Relaxed structures from a DFT study of interstitial H in amorphous In-Ga-Zn oxide (In:Ga:Zn = 4:2:3)

They can include metastable forms and reference structures, such as a clean host or a free molecule. Learned potentials proposed many of the starting structures, and made any amorphous part.

A periodic cell (Ga16HIn32O96Zn24, charge +1), relaxed in r2SCAN:
169
Lattice="13.0016 0 0 0 13.0016 0 0 0 13.0016" pbc="T T T"
Ga 11.271 10.231 0.007
O 8.522 0.987 0.067
In 5.191 1.885 0.249
O 7.846 8.651 0.24
In 7.537 10.709 0.298
Zn 10.011 4.473 0.371
O 9.742 6.341 0.548
O 1.461 12.548 0.636
O 12.396 1.728 0.8
O 3.277 2.432 0.84
O 4.513 7.897 0.857
O 11.167 11.955 0.937
Ga 2.23 3.904 1.047
O 5.731 5.021 1.067
Zn 1.438 6.866 1.24
Ga 4.246 9.688 1.193
O 2.874 5.574 1.335
O 12.568 7.146 1.343
O 10.608 9.409 1.536
O 5.679 10.782 1.452
Zn 12.716 12.925 1.464
Ga 4.511 6.271 1.715
O 6.038 1.031 1.869
In 8.857 7.736 1.881
O 11.023 4.109 2.038
In 8.087 0.981 2.091
Ga 12.52 3.015 2.084
O 8.176 11.73 2.066
O 2.839 10.195 2.239
Zn 5.104 12.436 2.338
Ga 11.924 8.437 2.429
Zn 2.072 11.968 2.378
O 8.286 3.086 2.518
O 1.108 3.796 2.494
Zn 9.997 11.159 2.466
In 6.797 4.467 2.883
O 7.523 6.473 2.891
O 3.393 0.104 3.12
Zn 11.157 5.654 3.297
O 9.714 0.807 3.367
O 1.911 7.306 3.388
O 10.607 7.502 3.377
O 8.542 9.263 3.4
O 0.327 12.338 3.375
O 4.762 6.396 3.516
O 12.995 9.445 3.53
Zn 1.941 9.261 3.606
H 1.076 6.821 3.663
Zn 3.871 1.931 3.753
In 10.035 2.901 3.763
O 12.266 2.436 3.864
O 5.289 3.226 3.872
In 7.197 10.753 3.883
O 5.627 12.048 4.17
O 12.896 5.777 4.271
O 10.649 11.11 4.327
Ga 12.472 10.997 4.384
Zn 0.527 0.941 4.553
O 9.996 4.813 4.65
In 6.494 7.199 4.564
O 2.096 2.28 4.736
In 0.834 3.92 4.659
O 6.073 9.233 4.769
In 3.253 6.657 4.935
In 9.782 8.684 4.963
O 6.985 4.818 5.076
In 3.654 12.16 5.069
O 2.862 10.127 5.177
In 9.913 12.958 5.304
O 7.969 12.024 5.504
O 4.484 1.098 5.569
Ga 5.986 3.281 5.589
Zn 6.327 0.168 5.716
O 9.986 2.127 5.774
O 2.23 5.134 5.825
Ga 8.662 5.268 5.796
O 8.375 7.166 5.825
O 12.086 0.391 6.01
O 1.813 12.959 6
In 12.798 6.715 6.055
O 4.868 7.248 6.105
O 12.917 10.661 6.197
O 11.342 8.099 6.264
O 1.526 7.86 6.405
In 4.84 9.486 6.412
O 6.946 1.911 6.487
O 12.866 3.385 6.586
In 2.823 1.72 6.672
Ga 11.603 2.103 6.709
Ga 1.8 9.728 6.676
O 9.35 9.783 6.753
O 4.92 11.612 6.817
O 4.986 3.588 7.105
Ga 0.457 12.32 7.121
Zn 3.407 4.612 7.237
O 8.658 4.388 7.381
Zn 8.467 11.408 7.387
O 9.432 0.092 7.521
In 8.743 2.267 7.54
In 8.245 8.232 7.717
In 11.47 9.601 7.711
O 3.263 9.118 7.845
O 6.23 9.006 7.936
O 12.927 6.017 8.009
Zn 5.419 7.039 8.011
O 1.63 11.046 7.984
O 2.304 3.13 8.128
O 10.741 2.306 8.439
O 3.763 0.949 8.472
In 0.517 4.072 8.49
O 3.832 6.094 8.508
In 1.897 7.289 8.549
Ga 4.756 12.413 8.457
O 12.952 0.3 8.577
O 7.177 6.683 8.58
In 5.668 2.312 8.664
O 6.3 0.283 9.008
O 9.949 8.308 9.003
O 12.889 8.512 9.043
In 10.866 0.225 9.142
O 11.049 11.086 9.117
O 8.04 10.674 9.254
O 7.616 2.955 9.446
In 8.1 5.085 9.363
In 11.461 6.857 9.397
Ga 2.611 10.274 9.397
O 10.097 5.373 9.697
O 4.336 11.088 9.719
Zn 2.842 2.056 9.84
O 1.835 5.402 9.879
In 6.132 9.847 9.852
O 4.346 3.31 10.049
Zn 10.747 3.625 10.018
Ga 3.65 5.01 10.06
O 12.626 3.588 10.242
O 2.406 8.549 10.201
Zn 7.584 12.435 10.197
In 9.786 9.958 10.349
Zn 0.625 12.703 10.299
O 9.127 0.539 10.475
O 1.493 11.071 10.701
O 5.655 8.268 11.024
O 11.867 0.494 11.149
O 1.618 1.308 11.071
O 12.41 6.671 11.244
In 0.4 8.681 11.226
In 8.244 2.305 11.434
O 7.371 5.653 11.389
O 6.566 11.284 11.501
Zn 0.946 5.559 11.624
O 4.39 5.713 11.582
O 11.087 8.909 11.653
In 12.908 2.323 11.833
In 3.733 7.862 11.812
Zn 4.629 11.612 11.772
O 10.035 3.284 11.869
Zn 7.167 7.461 11.961
O 4.281 0.393 12.176
O 6.423 3.068 12.153
Ga 5.941 4.858 12.216
O 9.501 11.016 12.165
In 10.21 0.052 12.365
O 1.776 7.326 12.392
O 3.582 10.105 12.485
Zn 1.752 10.896 12.644
O 0.978 3.979 12.692
Zn 11.263 7.113 12.74
Zn 2.509 0.903 12.785
O 0.119 9.91 12.932

A periodic cell (Ga16HIn32O96Zn24, charge +1), relaxed in HSE06:
169
Lattice="13.0016 0 0 0 13.0016 0 0 0 13.0016" pbc="T T T"
O 8.567 1.007 0.068
In 5.184 1.876 0.242
O 7.831 8.646 0.263
In 7.519 10.695 0.306
Zn 9.986 4.461 0.412
O 9.73 6.335 0.581
O 1.475 12.548 0.642
O 12.412 1.744 0.806
O 3.281 2.454 0.803
O 4.482 7.899 0.851
O 11.179 11.956 0.903
Ga 2.219 3.902 1.058
O 5.744 5.029 1.058
Zn 1.437 6.858 1.209
Ga 4.23 9.693 1.19
O 12.589 7.211 1.319
O 2.862 5.571 1.369
O 5.663 10.782 1.435
Zn 12.725 12.927 1.444
O 10.621 9.425 1.537
Ga 4.512 6.267 1.685
O 6.057 1.02 1.836
In 8.849 7.733 1.89
In 8.092 0.999 2.07
Ga 12.52 3.018 2.1
O 11.027 4.11 2.062
O 8.172 11.717 2.058
O 2.832 10.188 2.243
Ga 11.919 8.45 2.441
Zn 10.013 11.19 2.439
Zn 2.082 11.973 2.381
Zn 5.131 12.435 2.354
O 8.275 3.103 2.517
O 1.12 3.77 2.518
In 6.783 4.473 2.893
O 7.537 6.467 2.907
O 3.41 0.089 3.144
Zn 11.155 5.646 3.347
O 9.681 0.83 3.371
O 10.614 7.501 3.376
O 8.536 9.234 3.427
O 0.331 12.341 3.371
O 4.812 6.369 3.481
O 1.945 7.307 3.456
O 12.997 9.456 3.529
Zn 1.948 9.262 3.625
H 1.115 6.819 3.708
Zn 3.855 1.924 3.798
In 10.023 2.904 3.767
O 12.256 2.445 3.873
O 5.286 3.216 3.884
In 7.23 10.756 3.907
O 5.649 12.039 4.181
O 12.903 5.769 4.316
O 10.653 11.156 4.298
Ga 12.467 11.007 4.38
In 6.512 7.228 4.545
Zn 0.513 0.935 4.558
In 0.826 3.908 4.681
O 9.98 4.798 4.666
O 2.075 2.264 4.772
O 6.084 9.245 4.779
In 3.323 6.567 4.89
In 9.775 8.643 4.973
O 6.98 4.803 5.071
In 3.67 12.155 5.08
O 2.866 10.131 5.195
In 9.916 12.969 5.291
O 7.992 12.02 5.504
O 4.47 1.09 5.595
Ga 5.993 3.271 5.595
Zn 6.338 0.161 5.718
O 9.988 2.12 5.774
O 2.27 5.109 5.808
Ga 8.642 5.252 5.801
O 8.37 7.15 5.83
O 12.086 0.396 5.999
O 1.825 12.93 6.029
In 12.805 6.723 6.084
O 4.878 7.249 6.069
O 12.884 10.666 6.19
O 11.344 8.095 6.264
In 4.855 9.489 6.418
O 6.962 1.903 6.47
O 1.491 7.87 6.501
O 12.859 3.375 6.6
In 2.805 1.687 6.693
Ga 11.599 2.092 6.716
Ga 1.821 9.717 6.693
O 9.348 9.753 6.745
O 4.935 11.615 6.82
O 5.012 3.588 7.119
Ga 0.439 12.297 7.112
Zn 3.414 4.589 7.258
O 8.631 4.367 7.379
Zn 8.505 11.393 7.384
O 9.444 0.092 7.515
In 8.745 2.261 7.532
In 8.244 8.215 7.716
In 11.471 9.587 7.71
O 3.296 9.146 7.849
O 6.245 8.994 7.93
O 12.9 6 8.018
Zn 5.424 7.027 7.977
O 1.566 10.995 7.999
O 2.289 3.122 8.119
O 10.731 2.298 8.44
O 3.772 0.953 8.482
In 0.509 4.07 8.488
O 3.829 6.104 8.502
Ga 4.779 12.429 8.453
O 12.922 0.293 8.55
O 7.178 6.663 8.559
In 1.901 7.3 8.568
In 5.676 2.325 8.675
O 6.307 0.308 9.011
O 9.932 8.298 8.999
In 10.855 0.22 9.141
O 12.843 8.49 9.075
O 11.024 11.075 9.096
O 8.039 10.663 9.258
In 8.089 5.077 9.358
In 11.435 6.844 9.396
Ga 2.625 10.314 9.396
O 7.615 2.957 9.454
O 10.081 5.362 9.657
O 4.384 11.087 9.692
Zn 2.858 2.08 9.839
In 6.14 9.839 9.84
O 1.843 5.415 9.862
O 4.354 3.34 10.03
Zn 10.746 3.629 10.025
Ga 3.661 5.038 10.061
O 12.63 3.606 10.247
O 2.366 8.595 10.197
Zn 7.58 12.424 10.198
In 9.787 9.946 10.337
Zn 0.648 12.786 10.269
O 9.121 0.537 10.477
O 1.679 11.275 10.684
O 5.641 8.283 11.021
O 11.856 0.529 11.138
O 1.613 1.384 11.08
O 12.372 6.638 11.247
In 0.366 8.596 11.225
In 8.247 2.306 11.437
O 7.352 5.659 11.376
O 6.573 11.267 11.507
Zn 0.917 5.522 11.587
O 4.394 5.724 11.585
O 11.024 8.867 11.664
Zn 4.624 11.605 11.749
In 12.898 2.346 11.846
In 3.721 7.89 11.804
O 10.003 3.316 11.867
Zn 7.144 7.466 11.966
O 9.51 11.011 12.147
O 4.287 0.386 12.181
O 6.418 3.056 12.155
Ga 5.942 4.848 12.209
In 10.213 0.038 12.343
O 1.779 7.298 12.353
O 3.577 10.093 12.481
Zn 1.749 10.925 12.589
O 0.945 3.997 12.728
Zn 2.512 0.901 12.767
Zn 11.232 7.114 12.753
O 0.094 9.957 12.773
Ga 11.247 10.22 12.981

A periodic cell (Ga16HIn32O96Zn24, charge -1), relaxed in r2SCAN:
169
Lattice="13.0016 0 0 0 13.0016 0 0 0 13.0016" pbc="T T T"
O 8.479 0.96 0.014
In 5.139 1.869 0.149
Ga 11.516 10.198 0.059
O 0.296 9.701 0.178
O 7.834 8.648 0.26
In 7.474 10.716 0.27
O 9.676 6.185 0.638
O 1.405 12.544 0.614
O 3.236 2.437 0.728
Zn 9.627 4.223 0.719
O 12.355 1.716 0.824
O 4.585 7.92 0.876
O 11.171 11.879 0.857
Ga 2.195 3.902 1.014
O 5.739 5.091 1.084
O 2.902 5.532 1.244
Ga 4.226 9.693 1.26
Zn 1.526 6.954 1.39
O 10.663 9.298 1.437
O 12.593 6.956 1.484
O 5.684 10.787 1.485
Zn 12.662 12.922 1.474
O 6.016 1.032 1.77
Ga 4.456 6.307 1.772
In 8.885 7.719 1.867
In 8.049 1.05 2.019
O 8.176 11.773 2.03
Ga 12.538 3.002 2.108
O 11.071 4.118 2.123
O 8.373 3.297 2.178
O 2.91 10.375 2.304
Zn 5.086 12.46 2.343
Ga 11.983 8.384 2.426
Zn 9.908 10.947 2.436
Zn 2.07 12.089 2.381
O 1.143 3.744 2.502
In 6.783 4.548 2.883
O 7.561 6.539 2.952
O 2.449 7.568 2.996
O 3.415 0.196 3.128
O 8.642 9.376 3.342
O 9.534 0.977 3.419
Zn 11.245 5.678 3.384
O 10.617 7.518 3.383
O 0.011 9.522 3.414
O 0.314 12.396 3.355
O 4.862 6.177 3.541
Zn 1.972 9.291 3.614
Zn 3.893 1.994 3.809
In 10.052 2.978 3.769
O 12.26 2.404 3.876
O 5.449 3.116 3.86
In 7.192 10.796 3.856
O 10.65 11.232 4.246
O 5.637 12.117 4.18
Ga 12.457 11.02 4.324
O 12.838 5.674 4.483
Zn 0.504 0.961 4.579
O 9.894 4.867 4.604
In 6.439 7.187 4.597
O 2.106 2.25 4.705
In 0.893 3.928 4.662
In 3.132 6.743 4.745
O 6.108 9.252 4.753
In 9.763 8.658 4.965
O 6.986 4.835 5.106
In 3.647 12.262 5.094
O 2.932 10.268 5.2
In 9.903 0.021 5.287
O 7.979 12.047 5.481
Ga 6.002 3.293 5.62
O 2.531 4.982 5.563
Zn 6.342 0.208 5.717
O 4.46 1.167 5.658
O 10.027 2.21 5.793
Ga 8.649 5.314 5.836
O 8.346 7.205 5.849
O 1.471 8.069 5.761
O 1.776 0.01 6.048
O 12.034 0.393 6.037
O 4.765 7.294 6.058
O 12.908 10.703 6.131
In 12.863 6.766 6.194
O 11.374 8.169 6.217
In 4.77 9.511 6.346
O 6.988 1.924 6.464
O 0.073 3.196 6.623
Ga 1.734 9.74 6.568
In 2.727 1.819 6.7
Ga 11.63 2.135 6.741
O 9.32 9.796 6.724
O 4.913 11.631 6.833
Ga 0.406 12.331 7.118
O 5.039 3.634 7.157
Zn 3.462 4.73 7.192
O 8.67 4.45 7.429
H 1.558 6.142 7.404
Zn 8.48 11.446 7.358
O 9.387 0.16 7.499
In 8.746 2.328 7.545
In 8.213 8.315 7.735
In 11.486 9.573 7.715
O 3.119 9.049 7.791
O 12.202 5.715 7.897
Zn 5.431 7.053 7.936
O 6.139 9.02 7.902
O 1.536 10.999 7.971
O 2.338 3.272 8.174
O 3.66 0.968 8.48
O 10.728 2.36 8.461
In 0.497 4.2 8.488
Ga 4.674 12.445 8.452
O 12.933 0.297 8.597
O 3.971 6.037 8.608
O 7.183 6.741 8.565
In 2.083 7.308 8.631
In 5.61 2.332 8.713
O 6.206 0.311 9.048
O 12.927 8.348 8.962
O 9.93 8.365 9.037
O 10.976 11.146 8.957
In 10.836 0.278 9.109
O 7.97 10.687 9.189
O 7.573 2.982 9.447
In 8.029 5.122 9.398
Ga 2.506 10.285 9.393
In 11.36 6.831 9.452
O 4.23 11.086 9.681
Zn 2.743 2.077 9.843
In 6.055 9.857 9.818
O 1.824 5.425 9.961
O 9.955 5.426 9.969
Zn 10.717 3.71 10.098
Ga 3.637 4.96 10.11
O 4.304 3.248 10.155
O 12.597 3.602 10.233
Zn 7.522 12.431 10.195
O 2.425 8.586 10.262
In 9.768 10.082 10.306
Zn 0.551 12.69 10.337
O 9.075 0.539 10.422
O 1.387 11.029 10.749
O 5.617 8.288 11.02
O 11.795 0.477 11.147
O 1.511 1.325 11.067
O 12.32 6.714 11.347
In 0.411 8.656 11.264
In 8.252 2.322 11.41
O 7.294 5.69 11.392
O 11.37 9.39 11.428
O 6.46 11.275 11.457
O 4.359 5.703 11.62
Zn 0.941 5.593 11.694
In 12.789 2.346 11.846
Zn 4.547 11.589 11.751
In 3.731 7.84 11.877
O 10.021 3.253 11.977
Zn 7.112 7.488 11.985
O 4.196 0.375 12.115
O 9.249 11.052 12.08
O 6.43 3.085 12.166
Ga 5.915 4.872 12.262
In 10.13 12.964 12.32
O 1.763 7.304 12.442
O 3.574 10.084 12.528
Zn 2.431 0.906 12.749
O 0.858 3.99 12.734
Zn 1.761 10.854 12.713
Zn 11.359 6.595 12.976

A periodic cell (Ga16HIn32O96Zn24, charge -1), relaxed in HSE06:
169
Lattice="13.0016 0 0 0 13.0016 0 0 0 13.0016" pbc="T T T"
O 8.515 0.972 0.017
O 0.305 9.693 0.141
Ga 11.533 10.191 0.063
In 5.136 1.869 0.173
O 7.827 8.647 0.284
In 7.471 10.707 0.269
O 1.421 12.546 0.611
O 3.239 2.446 0.731
Zn 9.606 4.244 0.731
O 9.682 6.209 0.656
O 12.384 1.736 0.815
O 11.185 11.883 0.815
O 4.559 7.923 0.874
Ga 2.191 3.904 1.022
O 5.753 5.108 1.088
Ga 4.215 9.702 1.238
O 2.906 5.529 1.252
Zn 1.538 6.963 1.386
O 5.661 10.807 1.42
O 12.605 6.987 1.49
O 10.678 9.312 1.45
Zn 12.67 12.929 1.452
O 6.038 1.032 1.767
Ga 4.457 6.309 1.768
In 8.876 7.72 1.881
In 8.059 1.053 2.004
O 8.168 11.753 2.032
Ga 12.534 3.01 2.112
O 11.062 4.115 2.131
O 8.357 3.309 2.183
O 2.911 10.373 2.296
Zn 9.909 10.946 2.441
Zn 2.084 12.097 2.378
Zn 5.123 12.452 2.356
O 1.139 3.748 2.509
Ga 11.977 8.388 2.45
In 6.78 4.552 2.891
O 7.556 6.544 2.967
O 2.429 7.562 3.022
O 3.439 0.177 3.144
O 0.326 12.406 3.345
O 9.504 0.999 3.425
Zn 11.231 5.666 3.414
O 10.615 7.512 3.389
O 8.666 9.37 3.374
O 0.005 9.535 3.421
O 4.857 6.203 3.536
Zn 1.973 9.297 3.607
Zn 3.888 1.985 3.822
In 10.047 2.98 3.767
O 12.255 2.412 3.872
O 5.439 3.126 3.862
In 7.236 10.79 3.906
O 10.668 11.3 4.224
O 5.661 12.088 4.188
Ga 12.461 11.042 4.323
O 12.817 5.659 4.518
Zn 0.501 0.967 4.582
O 9.863 4.852 4.608
In 6.43 7.193 4.595
O 2.101 2.257 4.727
In 0.89 3.93 4.675
In 3.135 6.741 4.748
O 6.137 9.25 4.782
In 9.751 8.599 4.989
O 6.965 4.837 5.106
In 3.666 12.246 5.096
O 2.946 10.26 5.205
In 9.911 0.041 5.279
O 8.005 12.052 5.488
Ga 6 3.286 5.617
O 2.52 4.998 5.567
Zn 6.358 0.207 5.71
O 4.465 1.146 5.654
O 10.028 2.206 5.788
Ga 8.624 5.298 5.841
O 1.469 8.066 5.785
O 8.336 7.186 5.865
O 12.046 0.409 6.03
O 4.765 7.302 6.048
O 1.794 0 6.053
O 12.907 10.712 6.125
In 12.867 6.774 6.204
O 11.38 8.172 6.225
O 7.007 1.928 6.438
In 4.781 9.506 6.356
O 0.04 3.225 6.625
Ga 1.746 9.736 6.567
In 2.746 1.794 6.697
Ga 11.624 2.136 6.742
O 9.307 9.763 6.72
O 4.913 11.617 6.837
O 5.023 3.593 7.149
Ga 0.412 12.324 7.107
Zn 3.45 4.705 7.196
O 8.645 4.432 7.428
H 1.569 6.151 7.413
Zn 8.522 11.434 7.363
O 9.399 0.165 7.492
In 8.748 2.324 7.536
In 8.205 8.305 7.748
In 11.481 9.565 7.724
O 3.129 9.044 7.793
O 12.236 5.742 7.916
Zn 5.434 7.04 7.927
O 6.138 9.007 7.916
O 1.536 10.983 7.963
O 2.312 3.248 8.151
Ga 4.679 12.443 8.448
O 3.664 0.96 8.474
O 10.719 2.353 8.454
In 0.488 4.197 8.489
O 12.911 0.268 8.586
O 3.975 6.025 8.602
O 7.187 6.722 8.556
In 2.104 7.305 8.626
In 5.609 2.333 8.723
O 10.937 11.142 8.936
O 6.201 0.319 9.041
O 9.917 8.363 9.046
O 12.9 8.368 8.977
In 10.828 0.281 9.104
O 7.964 10.671 9.19
In 8.031 5.117 9.401
Ga 2.506 10.284 9.389
O 7.56 2.986 9.452
In 11.357 6.84 9.453
O 4.234 11.083 9.67
Zn 2.741 2.079 9.82
In 6.047 9.855 9.818
O 9.958 5.428 9.923
O 1.833 5.412 9.951
O 4.297 3.252 10.132
Zn 10.715 3.716 10.125
Ga 3.644 4.964 10.111
O 12.595 3.583 10.229
Zn 7.52 12.419 10.183
O 2.409 8.581 10.251
In 9.767 10.08 10.304
Zn 0.544 12.697 10.328
O 9.064 0.544 10.421
O 1.396 11.042 10.731
O 5.608 8.298 11.026
O 11.782 0.496 11.138
O 1.521 1.323 11.062
In 0.4 8.646 11.249
O 12.313 6.718 11.345
In 8.235 2.318 11.413
O 7.286 5.693 11.391
O 11.36 9.402 11.431
O 6.463 11.26 11.449
O 4.368 5.703 11.616
Zn 0.946 5.598 11.68
In 12.823 2.344 11.842
Zn 4.564 11.588 11.759
In 3.724 7.845 11.872
O 9.957 3.297 11.967
Zn 7.099 7.493 11.994
O 4.218 0.373 12.141
O 9.221 11.058 12.057
O 6.412 3.077 12.173
Ga 5.918 4.869 12.267
In 10.124 12.947 12.295
O 1.769 7.302 12.429
O 3.564 10.08 12.51
Zn 2.449 0.905 12.742
O 0.875 3.992 12.726
Zn 1.756 10.861 12.69
Zn 11.371 6.621 12.997

A periodic cell (Ga16In32O96Zn24), relaxed in r2SCAN:
168
Lattice="13.0016 0 0 0 13.0016 0 0 0 13.0016" pbc="T T T"
Ga 11.506 10.205 0.059
In 5.174 1.882 0.183
O 7.853 8.637 0.227
O 0.3 9.74 0.188
In 7.514 10.71 0.244
O 9.713 6.186 0.645
O 1.421 12.557 0.587
Zn 9.609 4.22 0.677
O 12.382 1.709 0.788
O 3.266 2.427 0.76
O 4.553 7.906 0.857
O 11.171 11.892 0.854
Ga 2.224 3.897 1.01
O 5.779 5.066 1.001
Ga 4.267 9.695 1.198
O 2.918 5.532 1.282
Zn 1.536 6.931 1.419
O 5.714 10.783 1.446
O 12.598 6.97 1.463
O 10.682 9.315 1.46
Zn 12.675 12.914 1.45
Ga 4.521 6.267 1.695
O 6.041 1.03 1.797
In 8.892 7.728 1.846
In 8.079 1.017 1.99
O 8.192 11.757 2.018
Ga 12.554 2.984 2.08
O 8.379 3.273 2.143
O 11.064 4.066 2.063
O 2.948 10.369 2.254
Zn 2.072 12.078 2.344
Zn 5.099 12.446 2.316
Ga 11.999 8.385 2.431
Zn 9.928 10.959 2.439
O 1.153 3.733 2.485
In 6.804 4.525 2.835
O 7.549 6.529 2.901
O 3.41 0.171 3.103
Zn 11.176 5.663 3.243
O 2.234 7.51 3.178
O 8.638 9.357 3.332
O 0.328 12.366 3.342
O 9.576 0.943 3.377
O 10.622 7.516 3.374
O 4.862 6.169 3.486
Zn 2.009 9.331 3.545
O 0.023 9.464 3.5
In 10.061 2.95 3.732
Zn 3.894 1.963 3.758
O 5.416 3.132 3.811
In 7.194 10.774 3.833
O 12.283 2.385 3.853
O 5.618 12.059 4.15
O 12.778 5.64 4.334
Ga 12.475 11.009 4.341
O 10.666 11.207 4.257
O 9.89 4.848 4.543
Zn 0.53 0.946 4.559
In 0.843 3.915 4.65
In 6.457 7.181 4.561
O 2.131 2.301 4.733
In 3.207 6.659 4.739
O 6.102 9.236 4.735
O 6.981 4.812 5.049
In 9.759 8.64 4.954
In 3.645 12.197 5.049
O 2.87 10.185 5.189
In 9.901 12.999 5.263
O 7.97 12.035 5.463
O 4.483 1.111 5.58
Ga 5.996 3.276 5.563
Zn 6.325 0.164 5.711
O 10.003 2.176 5.751
O 2.228 5.179 5.762
Ga 8.643 5.288 5.776
O 8.345 7.18 5.816
O 12.063 0.396 6.016
In 12.826 6.725 6
O 4.786 7.269 6.02
O 1.792 12.985 5.997
O 11.336 8.087 6.248
O 12.916 10.68 6.158
O 1.486 7.906 6.41
In 4.8 9.496 6.353
O 6.941 1.918 6.488
O 12.913 3.337 6.597
In 2.808 1.752 6.672
Ga 11.602 2.116 6.709
Ga 1.777 9.754 6.659
O 9.333 9.772 6.714
O 4.923 11.623 6.8
O 4.958 3.596 7.053
Ga 0.428 12.333 7.111
Zn 3.396 4.66 7.165
Zn 8.49 11.424 7.346
O 8.669 4.413 7.357
O 9.408 0.136 7.469
In 8.745 2.295 7.519
In 8.22 8.264 7.723
In 11.482 9.585 7.68
O 3.236 9.14 7.841
Zn 5.372 7.053 7.937
O 6.177 8.996 7.892
O 12.914 6.021 7.989
O 1.576 11.048 7.998
O 2.306 3.182 8.123
O 10.73 2.344 8.435
Ga 4.724 12.42 8.44
O 3.729 0.956 8.456
In 0.492 4.083 8.5
O 3.796 6.106 8.475
O 7.138 6.676 8.5
In 1.857 7.304 8.523
O 12.956 0.316 8.579
In 5.647 2.323 8.625
O 6.258 0.296 9.007
O 9.928 8.337 9.027
O 12.89 8.495 9.033
O 10.99 11.143 8.957
In 10.857 0.268 9.092
O 7.997 10.67 9.177
In 8.089 5.114 9.331
O 7.59 2.981 9.394
In 11.465 6.886 9.415
Ga 2.563 10.258 9.397
O 10.089 5.408 9.668
O 4.276 11.096 9.695
Zn 2.817 2.072 9.821
In 6.084 9.845 9.806
O 1.803 5.421 9.899
O 4.331 3.318 10.021
Ga 3.621 5.016 10.021
Zn 10.706 3.677 10.114
O 12.586 3.581 10.242
O 2.389 8.528 10.213
Zn 7.556 12.412 10.17
In 9.796 10.056 10.298
Zn 0.591 12.667 10.3
O 9.101 0.535 10.397
O 1.421 11.01 10.742
O 1.585 1.3 11.031
O 5.633 8.271 11
O 11.833 0.477 11.129
O 7.351 5.677 11.332
O 12.355 6.706 11.326
In 0.429 8.686 11.282
In 8.218 2.291 11.361
O 6.501 11.266 11.441
O 4.378 5.714 11.538
O 11.352 9.329 11.466
Zn 0.981 5.609 11.677
Zn 4.593 11.604 11.733
In 12.883 2.312 11.825
In 3.724 7.844 11.823
O 9.926 3.321 11.911
Zn 7.142 7.474 11.944
O 4.25 0.384 12.132
O 6.401 3.067 12.09
O 9.293 11.05 12.068
Ga 5.934 4.862 12.16
In 10.157 12.971 12.294
O 1.779 7.307 12.466
O 3.598 10.085 12.481
Zn 2.482 0.901 12.74
O 0.939 3.979 12.684
Zn 1.786 10.862 12.696
Zn 11.376 6.628 12.943
O 8.491 0.956 12.984
